Relaxed structures: amorphous Hf83Lu12La5 oxynitride with 50% N

A learned potential made each cell by melting and quenching, and DFT then relaxed it at 0 K.

A cell of the glass, with its volume free (Hf33La2Lu5N31O30), relaxed in r2SCAN+rVV10:
101
Lattice="11.1346 0 0 0 11.1346 0 0 0 11.1346" pbc="T T T"
Hf 5.467 2.332 0.016
La 10.567 1.377 0.146
Hf 5.647 10.087 0.145
O 1.808 0.874 0.201
N 10.879 6.627 0.297
O 1.555 4.247 0.388
O 5.841 8.045 0.495
N 3.56 9.863 0.518
Hf 11.025 8.632 0.828
N 9.562 3.49 0.972
N 3.787 2.924 1.091
Hf 7.957 8.032 1.135
N 5.271 0.636 1.245
O 7.161 2.676 1.223
O 7.432 10.034 1.223
Hf 11.006 4.976 1.297
O 10.797 10.603 1.425
O 3.857 6.037 1.532
Hf 3.273 8.054 1.489
Hf 3.258 0.846 1.594
N 1.426 8.383 2.21
Hf 2.853 4.291 2.381
O 9.712 8.107 2.405
Lu 7.011 0.619 2.45
O 1.211 5.57 2.686
Hf 8.576 3.582 2.809
Hf 5.423 6.232 2.871
O 7.058 7.551 2.903
O 9.593 5.467 2.984
O 4.433 8.097 3.119
O 6.972 4.836 3.297
Lu 0.704 10.363 3.288
N 2.605 0.264 3.443
Hf 0.281 7.13 3.642
N 2.063 3.164 3.808
O 4.239 4.878 3.811
N 10.196 2.953 4.014
N 7.578 2.027 4.101
O 6.031 10.73 4.097
Hf 8.239 6.523 4.302
O 9.919 10.877 4.304
O 4.853 2.488 4.547
Hf 5.807 8.751 4.635
Hf 2.976 1.681 4.813
O 0.859 8.852 4.814
Hf 9.285 1.494 4.993
N 5.757 6.5 5.003
Hf 0.588 3.721 5.115
Hf 5.896 4.229 5.125
N 10.006 7.143 5.145
O 1.217 5.803 5.202
N 7.634 8.324 5.476
Hf 6.034 1.072 5.563
Lu 9.652 9.241 5.679
O 7.927 5.212 5.898
La 3.522 6.376 5.944
O 4.402 8.972 6.04
N 1.347 2.107 6.297
N 4.12 0.787 6.601
O 6.663 2.936 6.625
Lu 2.101 9.684 6.599
O 4.562 4.409 6.731
Hf 0.04 6.583 6.779
N 10.653 4.495 6.908
N 6.93 10.941 6.891
N 9.225 1.912 7.03
N 1.886 7.609 7.145
Hf 7.401 7.186 7.169
N 11.05 10.182 7.19
Hf 8.612 3.895 7.461
Hf 10.994 1.062 7.748
Hf 5.27 10.044 7.828
Hf 2.929 2.026 7.869
N 9.254 7.745 7.945
O 6.853 5.464 8.241
O 6.063 8.154 8.295
Hf 5.683 3.701 8.405
O 1.886 0.468 8.451
Hf 7.747 0.817 8.53
O 2.31 3.979 8.62
O 3.365 9.441 8.635
Hf 0.278 4.269 8.783
N 0.365 6.301 8.885
Hf 10.199 9.438 8.914
N 7.36 2.721 9.228
Hf 1.995 7.477 9.152
N 9.544 0.176 9.31
O 0.207 2.297 9.31
N 9.369 4.555 9.347
N 4.284 2.479 9.354
N 6.047 11.001 9.528
Hf 9.564 6.588 9.849
N 3.504 6.394 9.935
Lu 5.748 6.593 10.018
N 0.845 9.131 10.058
Hf 2.34 10.479 10.096
Hf 3.321 4.344 10.403
N 5.602 4.434 10.5
O 9.257 8.628 10.702
Hf 7.912 4.136 10.802
N 7.867 6.231 11.124

A cell of the glass, with its volume free (Hf34La2Lu5N31O32), relaxed in r2SCAN+rVV10:
104
Lattice="11.0724 0 0 0 11.0724 0 0 0 11.0724" pbc="T T T"
O 4.992 5.267 0.005
O 8.932 2.012 0.131
O 3.686 10.81 0.055
Hf 1.62 10.696 0.415
N 3.741 2.438 0.485
Hf 2.906 4.431 0.514
N 6.185 10.177 0.583
O 10.038 4.364 0.817
O 10.999 0.644 0.947
Hf 5.703 1.179 1.122
N 1.346 3.256 1.148
Hf 4.681 9.039 1.118
N 6.247 3.24 1.315
Hf 9.203 0.031 1.405
O 2.263 8.859 1.355
Hf 8.282 3.434 1.542
N 1.995 6.138 1.65
N 9.716 8.985 1.624
O 5.878 7.301 1.781
Hf 8.271 7.215 1.926
Hf 5.655 5.138 1.969
Hf 0.333 7.577 2.005
O 7.641 1.209 2.122
O 7.634 5.319 2.298
O 2.034 0.147 2.514
Hf 2.742 2.169 2.452
Hf 0.138 4.144 2.533
N 3.796 4.101 2.618
O 4.503 1.14 2.701
N 10.054 6.353 2.861
N 4.685 9.391 3.186
N 9.305 3.314 3.382
Hf 2.82 5.756 3.457
N 9.745 0.092 3.618
O 0.853 2.357 3.598
O 7.794 8.162 3.62
Hf 2.646 9.125 3.633
N 0.551 9.017 3.809
Hf 5.799 7.821 3.933
Hf 0.643 0.351 4.049
N 5.28 5.711 4.142
Hf 8.152 1.506 4.15
Hf 9.575 9.149 4.162
N 1.099 5.045 4.261
Hf 5.108 0.177 4.353
O 7.014 10.648 4.354
Hf 4.742 3.455 4.51
N 6.256 2.184 4.599
N 2.995 7.437 4.734
N 3.197 2.114 4.848
Hf 9.6 5.054 4.802
O 3.063 10.385 5.112
Lu 1.394 3.361 5.688
N 10.375 6.676 5.909
N 6.285 7.912 5.922
N 8.012 5.347 6.047
Hf 1.342 6.823 5.972
N 0.779 0.539 6.154
N 8.231 1.233 6.211
Hf 6.006 5.781 6.183
N 9.291 9.325 6.202
N 10.268 3.502 6.279
N 5.171 0.398 6.411
Hf 3.058 0.859 6.538
N 5.08 3.879 6.47
Lu 7.219 10.08 6.479
Hf 10.131 1.531 6.773
Hf 6.353 2.08 6.778
O 2.065 5.135 6.779
Hf 8.852 7.387 6.952
La 4.174 8.552 7.136
N 1.762 8.122 7.522
O 2.582 2.449 7.686
Hf 8.86 4.255 7.738
Lu 0.198 9.591 7.713
N 4.869 6.263 7.95
Hf 3.621 4.629 7.958
O 7.053 0.065 8.326
N 7.439 3.01 8.465
O 6.303 8.797 8.536
O 3.78 10.875 8.511
O 8.306 6.061 8.562
O 9.862 8.186 8.571
O 10.066 1.349 8.729
O 4.499 3.253 9.075
O 10.286 4.263 9.193
Hf 8.136 1.244 9.448
Hf 5.582 10.375 9.639
Hf 3.496 1.564 9.709
O 2.483 5.126 9.716
Lu 6.199 6.988 9.721
La 2.093 7.439 10.004
O 1.586 1.154 10.082
O 0.658 9.536 10.058
N 5.953 1.381 10.158
Hf 6.067 3.516 10.291
O 4.418 8.232 10.295
Hf 9.426 5.656 10.401
Hf 9.652 8.737 10.533
O 8.811 10.553 10.498
Lu 11.026 2.518 10.58
O 7.747 4.592 10.732
N 8.195 7.342 10.926
O 10.956 7.047 11.014

A cell of the glass, with its volume free (Hf33La2Lu4N30O30), relaxed in r2SCAN+rVV10:
99
Lattice="11.0222 0 0 0 11.0222 0 0 0 11.0222" pbc="T T T"
N 5.54 10.073 0.154
Hf 4.577 0.927 0.413
Hf 9.453 1.883 0.409
O 10.902 3.257 0.423
Hf 1.881 3.868 0.355
Hf 6.527 3.401 0.511
Lu 8.344 7.782 0.54
N 2.581 1.8 0.736
Hf 4.761 6.144 0.692
N 0.709 5.673 0.792
O 0.178 0.574 0.935
N 10.681 8.239 1.338
O 3.453 4.455 1.425
O 8.982 5.795 1.424
O 8.563 0.297 1.501
O 8.203 2.883 1.922
O 5.932 4.783 1.941
Hf 5.536 9.106 1.993
N 5.566 1.971 2.148
Lu 10.296 10.172 2.263
Hf 10.732 6.532 2.428
O 7.514 8.366 2.432
N 3.806 10.471 2.44
Hf 2.167 0.722 2.486
N 4.673 7.32 2.573
Hf 7.596 1.226 3.02
Hf 4.314 3.466 3.023
Lu 7.748 4.95 3.098
O 6.444 10.503 3.204
N 0.937 10.734 3.749
N 3.174 1.831 3.914
O 0.411 3.372 3.917
Hf 4.804 0.466 4.018
O 9.192 6.403 4.036
N 1.007 6.622 4.001
O 3.261 4.986 4.123
O 9.823 9.029 4.217
Hf 4.898 6.257 4.283
Hf 8.044 8.136 4.286
N 9.147 0.836 4.409
N 5.569 4.178 4.519
La 2.202 8.556 4.582
N 8.334 3.826 4.813
Hf 1.403 4.879 4.83
O 6.894 6.503 4.794
O 6.49 1.377 4.968
Hf 9.989 2.721 5.15
Hf 10.547 10.531 5.315
O 4.301 7.667 5.561
O 6.932 9.252 5.593
Hf 2.279 0.961 5.717
Hf 6.677 3.272 5.869
N 4.11 10.859 5.897
Hf 8.768 5.49 6.072
Hf 7.601 0.136 6.331
N 10.602 4.571 6.28
O 0.193 1.603 6.42
N 1.301 10.234 6.415
O 1.633 7.638 6.735
Hf 5.332 8.853 6.848
O 2.08 5.05 6.875
O 9.565 7.156 7.036
N 9.29 10.152 7.037
N 8.453 1.921 7.068
N 2.948 2.208 7.139
N 7.394 4.678 7.481
Hf 0.409 6.223 7.512
O 5.648 2.604 7.648
Hf 4.447 0.93 7.848
Lu 1.095 3.255 7.847
N 6.277 10.653 7.925
O 6.043 7.38 7.964
La 4.125 4.485 8.094
O 3.726 8.975 8.142
Hf 1.671 9.137 8.053
Hf 10.026 0.809 8.152
Hf 9.627 8.639 8.549
Hf 7.487 2.794 8.748
O 0.009 4.846 8.992
O 0 10.216 8.991
N 0.38 7.658 9.059
O 0.458 1.763 9.226
Hf 6.888 6.132 9.275
O 2.499 3.908 9.525
N 3.554 0.409 9.584
N 8.705 1.09 9.677
O 8.839 6.613 9.752
Hf 7.048 10.816 9.847
O 8.391 9.278 9.981
N 5.608 4.712 10.11
Hf 3.988 8.968 10.137
Hf 1.584 0.486 10.348
N 6.129 1.739 10.289
N 8.337 3.677 10.445
N 2.059 9.487 10.548
Hf 9.959 4.986 10.684
N 3.272 7.094 10.656
Hf 1.244 7.602 10.926
N 6.262 7.324 10.974

A cell of the glass, with its volume free (Hf33La2Lu5N31O30), relaxed in r2SCAN+rVV10:
101
Lattice="11.0475 0 0 0 11.0475 0 0 0 11.0475" pbc="T T T"
N 2.482 0.471 0.059
N 3.912 5.984 0.08
Hf 9.59 3.398 0.229
Hf 6.047 5.089 0.16
N 7.684 9.989 0.448
O 9.541 7.488 0.596
Hf 2.003 5.282 0.706
N 0.061 10.867 0.708
O 2.601 3.255 0.827
O 7.687 3.867 0.802
Hf 4.713 7.751 0.917
O 3.943 9.649 0.943
Hf 1.785 9.764 1.036
Hf 1.139 1.688 1.08
O 6.576 6.872 1.064
Hf 9.194 0.244 1.342
Hf 5.777 10.898 1.323
N 10.762 4.662 1.553
N 1.23 7.158 1.566
Hf 7.889 8.407 1.749
N 4.91 1.708 1.797
O 10.063 2.06 1.899
N 5.338 4.358 2.009
Hf 10.378 6.518 2.147
Hf 6.76 2.721 2.216
N 6.037 9.08 2.339
N 7.422 0.801 2.584
O 2.701 5.012 2.589
Hf 3.674 3.188 2.706
O 3.922 7.518 2.75
N 9.235 9.728 3.013
O 1.661 10.095 3.038
N 1.743 2.067 3.068
O 8.522 6.886 3.261
Hf 2.184 6.69 3.457
Hf 6.083 5.309 3.607
La 10.84 3.191 3.893
N 7.091 3.603 4.045
O 0.197 7.338 3.996
Hf 5.067 8.803 4.047
Hf 10.97 9.351 4.141
Hf 8.108 0.166 4.393
Hf 2.511 0.656 4.355
O 4.069 2.151 4.486
O 1.349 4.972 4.733
N 6.036 7.083 4.705
N 4.449 4.777 4.805
O 4.081 10.388 4.939
N 6.879 9.6 5.049
N 9.763 1.315 5.142
Hf 7.992 7.885 5.085
N 2.875 7.643 5.203
N 1.316 10.323 5.518
Hf 5.873 2.807 5.597
Hf 2.784 3.861 5.809
N 9.829 8.961 5.839
Hf 4.466 6.567 5.919
N 6.923 1.101 6.043
N 1.758 1.977 6.014
La 0.453 6.536 6.409
Hf 0.077 0.545 6.549
Hf 2.797 9.264 6.484
Hf 5.944 10.418 6.707
O 4.885 8.534 6.791
O 10.078 4.576 6.859
Lu 8.755 2.28 6.975
N 7.863 7.191 7.031
N 4.354 2.963 7.082
N 7.177 3.89 7.121
O 2.071 5.008 7.315
Hf 2.886 1.528 7.708
O 3.999 10.808 7.651
O 9.401 0.073 7.763
O 1.9 8.06 7.767
Hf 9.124 8.956 7.81
N 4.691 6.103 7.858
O 10.705 2.075 7.982
Hf 8.538 5.423 8.042
N 7.094 9.596 8.221
O 1.372 0.132 8.263
Hf 5.539 4.283 8.258
O 10.095 7.03 8.448
Hf 6.181 7.534 8.4
Lu 0.583 3.884 8.693
O 2.53 2.761 9.136
Lu 3.014 6.766 9.154
N 6.907 5.831 9.356
N 10.178 9.465 9.525
Hf 10.712 0.46 9.567
O 9.586 4.409 9.55
O 4.772 8.229 9.812
Lu 3.671 10.112 9.774
Hf 7.435 10.977 9.785
O 1.184 5.791 9.916
O 5.455 3.519 10.075
Hf 10.979 7.756 10.151
N 5.511 0.359 10.304
O 1.896 8.594 10.363
N 8.873 1.292 10.481
O 0.266 2.527 10.503
Lu 4.043 2.084 10.769

A cell of the glass, with its volume free (Hf34La2Lu5N31O32), relaxed in r2SCAN+rVV10:
104
Lattice="11.1651 0 0 0 11.1651 0 0 0 11.1651" pbc="T T T"
Hf 7.12 1.321 0.001
N 9.417 8.668 0.074
N 1.043 5.386 0.173
N 6.936 10.424 0.229
O 9.244 6.021 0.346
Hf 0.04 7.14 0.426
N 3.13 3.129 0.467
N 9.308 0.829 0.595
Lu 3.29 7.718 0.571
N 3.474 10.241 0.966
O 5.663 2.11 1.097
Hf 4.837 4.103 1.062
Lu 8.712 4.056 1.074
Hf 1.251 3.674 1.19
Hf 7.516 7.158 1.204
O 5.404 7.809 1.152
O 6.667 5.206 1.37
Hf 8.935 10.125 1.514
O 3.686 5.773 1.595
Hf 5.644 9.722 1.609
Lu 3.726 1.197 1.859
Hf 10.499 1.31 2.196
O 1.513 1.614 2.152
O 10.419 3.36 2.167
N 1.204 7.392 2.197
N 7.464 8.912 2.407
N 10.9 10.277 2.509
O 8.255 6.318 3.046
O 5.195 11.117 3
O 7.904 3.446 3.059
N 8.744 0.595 3.241
O 4.975 3.883 3.181
Hf 2.54 6.02 3.177
Hf 1.425 9.212 3.209
N 1.444 4.292 3.265
Hf 6.609 4.927 3.517
O 3.341 7.934 3.68
Hf 1.702 2.47 4.114
La 10.206 5.173 4.175
O 3.629 1.828 4.267
O 0.006 1.427 4.351
Lu 7.519 8.214 4.413
O 2.691 10.405 4.41
Hf 7.945 2.029 4.535
Hf 10.139 10.665 4.527
O 6.061 6.619 4.651
Hf 4.643 10.996 4.896
N 0.43 9.062 4.978
N 3.449 5.522 5.163
O 9.394 3.386 5.401
Hf 4.239 7.385 5.356
O 5.601 9.268 5.376
Hf 4.914 2.969 5.538
N 6.652 4.068 5.493
N 8.949 9.351 5.542
N 6.134 1.256 5.568
O 8.69 6.618 5.743
O 9.164 0.874 5.76
N 0.309 6.197 5.936
N 1.362 3.094 6.056
Hf 1.777 9.821 6.333
Hf 1.888 5.06 6.399
Hf 10.533 2.194 6.525
Hf 7.024 5.826 6.459
Hf 10.282 7.943 6.456
O 3.483 0.126 6.744
O 0.715 0.434 6.714
N 3.036 8.201 6.884
La 7.875 10.763 7.104
O 5.516 6.992 7.29
Hf 2.091 1.735 7.507
N 4.112 2.725 7.481
N 0.559 8.87 7.763
O 9.116 1.854 8.014
Hf 4.551 8.618 8.177
N 8.937 8.288 8.301
Hf 4.661 0.737 8.426
O 0.391 2.501 8.409
N 7.287 5.373 8.362
N 2.134 5.039 8.504
O 6.119 9.942 8.504
Lu 7.605 3.251 8.615
Hf 1.761 7.39 8.746
O 9.628 4.527 8.761
O 3.572 10.135 9.062
O 6.358 1.437 9.252
Hf 8.907 6.405 9.345
O 9.033 10.749 9.257
N 3.005 1.383 9.448
Hf 5.66 6.132 9.377
N 11.004 6.749 9.393
Hf 3.429 3.554 9.53
Hf 0.315 4.609 9.49
Hf 10.603 9.293 9.462
N 3.882 7.357 9.591
Hf 7.645 9.209 9.836
Hf 10.072 1.514 9.87
O 0.356 11.143 9.999
N 5.15 4.35 10.146
N 7.092 7.274 10.279
N 8.311 2.853 10.542
N 1.404 8.59 10.526
Hf 2.289 10.616 10.471
O 0.067 2.931 10.844

A cell of the glass, with its volume free (Hf33La2Lu5N31O30), relaxed in r2SCAN+rVV10:
101
Lattice="10.984 0 0 0 10.984 0 0 0 10.984" pbc="T T T"
N 9.013 0.403 0.269
N 6.385 3.413 0.339
O 4.778 6.251 0.327
O 3.213 1.582 0.42
N 9.267 3.265 0.381
N 7.563 5.846 0.395
N 0.769 1.113 0.543
Hf 2.937 5.31 0.507
O 1.42 3.816 0.632
N 7.32 8.572 0.662
Hf 0.482 7.897 0.755
Hf 2.403 10.667 1.071
Hf 5.031 2.083 1.238
Lu 5.659 9.924 1.2
N 10.559 6.156 1.434
Hf 8.725 9.751 1.606
Hf 10.044 1.696 1.67
O 3.808 3.664 1.671
Hf 7.851 4.266 1.663
Hf 6.42 7.035 1.787
N 2.023 8.778 2.023
Hf 1.945 2.545 2.184
O 4.319 0.232 2.276
N 10.291 8.663 2.371
O 2.932 5.778 2.505
O 8.266 2.386 2.846
N 6.221 5.226 2.878
N 5.08 8.328 2.872
N 7.273 10.465 2.873
O 10.221 0.166 3.082
N 1.916 0.448 3.056
N 0.149 2.897 3.119
O 5.492 2.433 3.258
Hf 9.907 6.869 3.278
Hf 3.2 7.625 3.305
Hf 4.473 4.41 3.544
N 8.921 5.022 3.531
N 7.814 7.504 3.469
Hf 0.643 9.65 3.552
Hf 6.923 1.178 3.97
O 2.792 3.192 4.012
O 0.966 7.198 4.138
Hf 3.621 10.888 4.266
Hf 6.661 8.983 4.365
Hf 9.253 3.291 4.56
Hf 7.226 5.776 4.627
Lu 0.744 1.359 4.73
La 1.377 4.827 4.819
O 3.589 6.025 4.822
O 2.794 9.099 4.761
O 5.542 10.823 4.858
O 5.592 4.382 5.38
N 8.078 1.848 5.563
N 0.425 10.32 5.646
N 2.748 1.033 5.808
O 10.911 3.076 5.809
O 10.074 7.706 5.764
N 6.122 7.298 5.91
N 7.841 9.717 6.044
N 8.408 4.653 6.176
Lu 1.472 7.884 6.258
Hf 4.611 5.936 6.668
Hf 9.77 9.468 6.727
O 5.663 1.817 6.764
Hf 3.794 2.444 6.875
O 2.935 4.29 6.86
O 0.693 5.867 6.944
Hf 6.841 3.543 7.003
Hf 7.367 0.504 7.195
Lu 9.569 6.197 7.284
Hf 1.819 10.953 7.415
Hf 6.801 8.419 7.552
N 3.144 6.975 7.703
La 10.026 2.622 7.91
O 0.787 9.097 7.969
N 5.627 4.726 8.078
O 8.753 8.125 8.111
O 3.362 9.912 8.075
O 9.269 10.968 8.144
N 6.151 10.211 8.234
N 7.724 2.293 8.495
Hf 2.033 5.373 8.469
N 3.318 1.571 8.579
N 0.67 1.067 8.735
O 0.683 3.833 9.128
O 6.612 7.072 9.12
Hf 4.674 0.095 9.283
N 9.606 5.798 9.395
Lu 2.677 8.401 9.389
O 3.278 4.261 9.773
Hf 1.879 2.332 9.946
Hf 10.6 10.744 10.016
Hf 5.986 5.192 10.09
Hf 8.404 7.356 10.156
N 1.679 6.543 10.355
Hf 7.638 1.907 10.473
O 9.909 8.777 10.646
O 1.29 9.629 10.604
O 3.935 9.772 10.73
N 5.936 0.755 10.866
Hf 10.583 4.816 10.857
